Relaxed crystal structures

LiRh2As (Fm-3m), relaxed in r2SCAN:
{"group": "Fm-3m", "cell": {"a": 5.878}, "sites": [["Li", "4a", 0, 0, 0], ["Rh", "8c", 0.25, 0.25, 0.25], ["As", "4b", 0.5, 0.5, 0.5]]}

LiPt2Al (I4/mmm), relaxed in r2SCAN:
{"group": "I4/mmm", "cell": {"a": 4.074, "c": 6.426}, "sites": [["Li", "2a", 0, 0, 0], ["Al", "2b", 0, 0, 0.5], ["Pt", "4d", 0, 0.5, 0.25]]}

LiPtAl2 (Fm-3m), relaxed in PBEsol:
{"group": "Fm-3m", "cell": {"a": 6.038}, "sites": [["Li", "4a", 0, 0, 0], ["Al", "8c", 0.25, 0.25, 0.25], ["Pt", "4b", 0.5, 0.5, 0.5]]}

LiPt2Be (Fm-3m), relaxed in r2SCAN:
{"group": "Fm-3m", "cell": {"a": 5.707}, "sites": [["Li", "4a", 0, 0, 0], ["Pt", "8c", 0.25, 0.25, 0.25], ["Be", "4b", 0.5, 0.5, 0.5]]}

LiMgPt2 (Fm-3m), relaxed in r2SCAN:
{"group": "Fm-3m", "cell": {"a": 6.087}, "sites": [["Li", "4a", 0, 0, 0], ["Pt", "8c", 0.25, 0.25, 0.25], ["Mg", "4b", 0.5, 0.5, 0.5]]}

LiNiAl2 (Fm-3m), relaxed in r2SCAN:
{"group": "Fm-3m", "cell": {"a": 5.837}, "sites": [["Li", "4a", 0, 0, 0], ["Al", "8c", 0.25, 0.25, 0.25], ["Ni", "4b", 0.5, 0.5, 0.5]]}

LiNi2Be (Fm-3m), relaxed in r2SCAN:
{"group": "Fm-3m", "cell": {"a": 5.305}, "sites": [["Li", "4a", 0, 0, 0], ["Ni", "8c", 0.25, 0.25, 0.25], ["Be", "4b", 0.5, 0.5, 0.5]]}

LiPt2Be (R-3m), relaxed in r2SCAN:
{"group": "R-3m", "cell": {"a": 4.053, "c": 19.765}, "sites": [["Pt", "3a", 0, 0, 0], ["Pt", "3b", 0, 0, 0.5], ["Pt", "6c", 0, 0, 0.2444], ["Be", "6c", 0, 0, 0.1219], ["Li", "6c", 0, 0, 0.3735]]}
